Relaxed surfaces of BiGaMg2O6 (R3)

Miller indices refer to the conventional cell with roughly a = 5.2 Å, c = 14.0 Å. A slab's termination, or an adsorbate's site, needn't be the most stable one. Unless it was free, the lattice is the bulk crystal's, which may come from another functional.

A (0001) slab (3 Bi, 3 Ga, 6 Mg and 18 O atoms), relaxed in r2SCAN with the first 10 atoms held:
30
Lattice="5.2121 0 0 -2.606 4.5138 0 0 0 27.7963" pbc="T T F"
Ga 0 3.009 11.878
O -0.75 1.42 12.71
O 1.751 3.155 12.71
O -1.002 4.453 12.71
Mg 2.606 1.505 13.568
Bi 0 0 14.176
O 3.364 0.184 15.086
O 1.083 1.508 15.086
O 3.37 2.821 15.086
Mg 0 3.009 15.918
Ga 0 0 8.03
O 1.779 0.072 8.044
O 4.26 1.504 8.044
O 1.779 2.938 8.044
Mg 0 3.009 8.963
Bi 2.606 1.505 9.422
O 0.751 1.64 10.358
O -1.561 3.044 10.358
O 0.81 4.344 10.358
Mg 0 0 11.346
Ga 2.606 1.505 16.608
O -0.845 1.619 17.347
O 1.627 2.972 17.347
O -0.781 4.436 17.347
Mg 0 0 18.45
Bi 0 3.009 18.81
O 0.763 1.403 19.758
O -1.772 3.151 19.758
O 1.009 4.473 19.758
Mg 2.606 1.505 20.139

A (10-17) slab (6 Bi, 6 Ga, 12 Mg and 36 O atoms), relaxed in r2SCAN with the first 24 atoms held:
60
Lattice="5.2121 0 0 -2.606 11.5123 0 0 0 26.3793" pbc="T T F"
O 1.857 2.26 11.261
Mg 2.606 10.36 11.33
Ga 2.606 0.47 11.381
O -1.848 8.479 11.41
O 4.21 3.614 11.859
O 0.764 10.196 12.167
Mg 2.606 6.658 12.266
Bi 0 8.28 12.316
O 1.751 4.802 12.383
O -1.523 11.397 12.698
O -0.75 6.389 13.084
O 3.364 1.096 13.232
Mg 2.606 2.977 13.153
Ga 0 4.599 13.203
O 1.604 7.744 13.682
O 0.764 2.813 13.99
Bi 0 0.897 14.138
Mg 0 10.787 14.088
O -0.855 8.931 14.206
O 3.689 4.014 14.52
O 1.857 10.519 14.906
Mg 0 7.107 14.975
Ga 2.606 8.729 15.026
O 0.758 5.226 15.055
O -1.46 10.312 7.276
O 3.448 0.031 7.771
Mg 2.673 1.744 8.146
O 0.792 1.761 8.455
Mg 0.018 9.746 8.499
Bi -2.528 11.369 8.583
O -0.698 7.888 8.723
O 3.588 3.176 9.035
O 1.861 9.441 9.373
O 0.787 4.462 9.588
Mg -0.02 6.239 9.579
Ga 2.948 7.961 9.627
O -0.984 10.89 10.094
Mg -0.016 2.569 10.173
O 3.318 6.091 10.266
O 4.34 0.628 10.53
Bi 2.565 4.145 10.477
O 1.077 7.23 10.934
O 1.557 0.314 15.547
Mg 0.039 3.411 15.856
O 3.399 6.941 15.9
O 4.448 1.569 16.079
Bi 2.611 4.972 16.051
O 1.065 8.262 16.364
Ga 2.671 1.375 16.596
O 1.85 3.019 16.716
Mg 2.462 11.209 16.758
O -1.806 9.492 17.04
O -0.915 4.491 17.299
O 0.633 11.395 17.673
O 1.73 5.827 17.842
Mg 2.569 7.691 17.786
Bi 0.066 9.298 17.903
Ga -0.053 5.911 17.979
O -0.856 7.374 18.585
O 1.569 8.871 19.111

A (10-14) slab (4 Bi, 4 Ga, 8 Mg and 24 O atoms), relaxed in r2SCAN with the first 18 atoms held:
40
Lattice="5.2121 0 0 0 7.6045 0 0 0 25.5763" pbc="T T F"
O 0.758 4.015 10.798
O 4.357 0.211 10.862
Mg 0 2.041 11.193
Mg 0 5.86 11.172
Bi 2.606 3.604 11.631
Ga 2.606 7.423 11.61
O 1.857 1.585 11.923
O 3.37 5.5 11.945
O 1.083 6.539 12.748
O 4.21 2.756 12.828
O 1.751 3.784 13.622
O 3.364 7.587 13.557
Mg 2.606 1.828 13.931
Mg 2.606 5.614 13.952
Ga 0 3.39 14.369
Bi 0 7.177 14.39
O 0.764 1.468 14.705
O 4.463 5.157 14.682
O 1.067 6.986 7.282
O 3.335 0.495 8.079
O 1.849 4.156 8.076
Mg 2.515 6.053 8.319
Mg 2.539 2.292 8.459
Bi 5.164 0.023 8.786
Ga 0.27 3.974 8.952
O 0.671 1.994 9.091
O 4.411 5.528 9.073
O 3.678 2.95 10.007
O 1.575 6.767 10.112
O 3.735 2.575 15.54
O 1.562 6.254 15.613
O 4.455 7.346 16.432
O 0.858 3.553 16.55
Mg 5.105 5.327 16.642
Mg 0.066 1.596 16.789
Ga 2.684 7.001 16.917
Bi 2.738 3.099 17.296
O 1.872 0.976 17.404
O 3.27 5.239 17.534
O 4.243 2.397 18.365

A (11-23) slab (5 Bi, 5 Ga, 10 Mg and 30 O atoms), relaxed in r2SCAN with the first 16 atoms held:
50
Lattice="5.5373 0 0 2.453 8.6879 0 0 0 25.528" pbc="T T F"
Ga 2.835 7.017 10.652
O 5.425 3.155 10.893
Mg 3.435 3.72 11.479
Bi 3.128 0.68 11.776
O 1.159 1.299 12.459
Mg 6.226 6.059 12.628
O 2.669 6.912 12.587
O 1.865 4.252 12.679
O 3.992 2.195 12.888
Ga 5.919 3.019 12.926
O 4.711 4.732 12.882
O 5.425 7.845 13.166
Mg 3.435 8.411 13.752
Bi 3.128 5.37 14.049
O 6.697 5.989 14.732
O 5.754 2.914 14.86
Bi 5.509 0.257 7.232
O 3.616 0.707 7.985
O 4.198 3.569 8.143
O 5.052 6.198 8.117
Mg 3.173 5.447 8.249
O 1.747 4.074 8.312
O 1.026 1.508 8.434
Ga 2.788 2.368 8.521
O 2.351 7.283 8.534
Mg 5.884 7.673 9.162
Bi 5.605 4.624 9.346
O 3.614 5.323 10.274
Mg 0.674 1.377 10.367
O 2.652 2.234 10.427
O 4.337 8.251 10.465
O 6.478 6.158 10.605
O 4.727 0.038 10.671
Mg 3.859 2.029 14.812
Ga 5.914 7.706 15.056
O 4.967 0.265 15.189
O 3.996 6.89 15.182
O 2.335 0.792 15.252
O 3.133 3.827 15.446
Bi 0.836 1.694 16.355
Mg 6.591 5.309 16.647
O 5.898 7.212 17.01
O 4.266 2.002 17.25
Mg 3.965 7.117 17.159
Ga 3.31 3.55 17.276
Mg 4.385 0.068 17.541
O 1.46 3.365 17.489
O 0.791 0.18 17.761
O 2.595 5.903 17.797
O 3.878 5.123 18.029
